Relaxed surfaces of BaIrSi (P4/nmm)

Miller indices refer to the conventional cell with roughly a = 4.1 Å, c = 9.9 Å. A slab's termination, or an adsorbate's site, needn't be the most stable one. Unless it was free, the lattice is the bulk crystal's, which may come from another functional.

A (001) slab (2 Ba, 2 Ir and 2 Si atoms, net moment 0.6 μB), relaxed in RPBE:
6
Lattice="4.1129 0 0 0 4.1129 0 0 0 21.5276" pbc="T T F"
Ba 1.028 1.028 7.884
Si 3.085 3.085 9.509
Ir 3.085 1.028 10.764
Ir 1.028 3.085 10.764
Si 1.028 1.028 12.019
Ba 3.085 3.085 13.644

A (001) slab with H added as an adsorbate (8 Ba, 1 H, 8 Ir and 8 Si atoms, net moment 1.8 μB), relaxed in RPBE with the first 16 atoms held:
25
Lattice="8.2258 0 0 0 8.2258 0 0 0 21.5276" pbc="T T F"
Ba 1.028 1.028 6.634
Ba 5.141 1.028 6.634
Ba 1.028 5.141 6.634
Ba 5.141 5.141 6.634
Si 3.085 3.085 8.259
Si 7.198 3.085 8.259
Si 3.085 7.198 8.259
Si 7.198 7.198 8.259
Ir 3.085 1.028 9.514
Ir 7.198 1.028 9.514
Ir 1.028 3.085 9.514
Ir 5.141 3.085 9.514
Ir 3.085 5.141 9.514
Ir 7.198 5.141 9.514
Ir 1.028 7.198 9.514
Ir 5.141 7.198 9.514
Si 1.028 1.028 10.678
Si 5.141 1.028 10.779
Si 1.028 5.141 10.779
Si 5.141 5.141 10.764
H 1.028 1.028 12.411
Ba 3.093 3.093 12.383
Ba 7.189 3.093 12.383
Ba 3.093 7.189 12.383
Ba 7.189 7.189 12.383

A (001) slab with H added as an adsorbate (8 Ba, 1 H, 8 Ir and 8 Si atoms, net moment 1.5 μB), relaxed in RPBE with the first 16 atoms held:
25
Lattice="8.2258 0 0 0 8.2258 0 0 0 21.5276" pbc="T T F"
Ba 1.028 1.028 6.634
Ba 5.141 1.028 6.634
Ba 1.028 5.141 6.634
Ba 5.141 5.141 6.634
Si 3.085 3.085 8.259
Si 7.198 3.085 8.259
Si 3.085 7.198 8.259
Si 7.198 7.198 8.259
Ir 3.085 1.028 9.514
Ir 7.198 1.028 9.514
Ir 1.028 3.085 9.514
Ir 5.141 3.085 9.514
Ir 3.085 5.141 9.514
Ir 7.198 5.141 9.514
Ir 1.028 7.198 9.514
Ir 5.141 7.198 9.514
Si 1.028 1.028 10.684
Si 5.141 1.028 10.778
Si 1.028 5.141 10.778
Si 5.141 5.141 10.782
Ba 3.027 3.027 12.436
Ba 7.254 3.029 12.435
Ba 3.029 7.254 12.435
Ba 7.256 7.256 12.437
H 1.023 1.023 13.635

A (001) slab with CO added as an adsorbate (8 Ba, 1 C, 8 Ir, 1 O and 8 Si atoms, net moment 1.7 μB), relaxed in RPBE with the first 16 atoms held:
26
Lattice="8.2258 0 0 0 8.2258 0 0 0 21.5276" pbc="T T F"
Ba 1.028 1.028 6.634
Ba 5.141 1.028 6.634
Ba 1.028 5.141 6.634
Ba 5.141 5.141 6.634
Si 3.085 3.085 8.259
Si 7.198 3.085 8.259
Si 3.085 7.198 8.259
Si 7.198 7.198 8.259
Ir 3.085 1.028 9.514
Ir 7.198 1.028 9.514
Ir 1.028 3.085 9.514
Ir 5.141 3.085 9.514
Ir 3.085 5.141 9.514
Ir 7.198 5.141 9.514
Ir 1.028 7.198 9.514
Ir 5.141 7.198 9.514
Si 1.031 1.028 10.761
Si 5.146 1.028 10.772
Si 1.022 5.141 10.759
Si 5.139 5.141 10.762
Ba 7.179 3.084 12.44
Ba 7.179 7.198 12.44
Ba 3.047 3.071 12.466
Ba 3.047 7.212 12.466
C 0.925 1.028 12.683
O 1.888 1.028 13.62
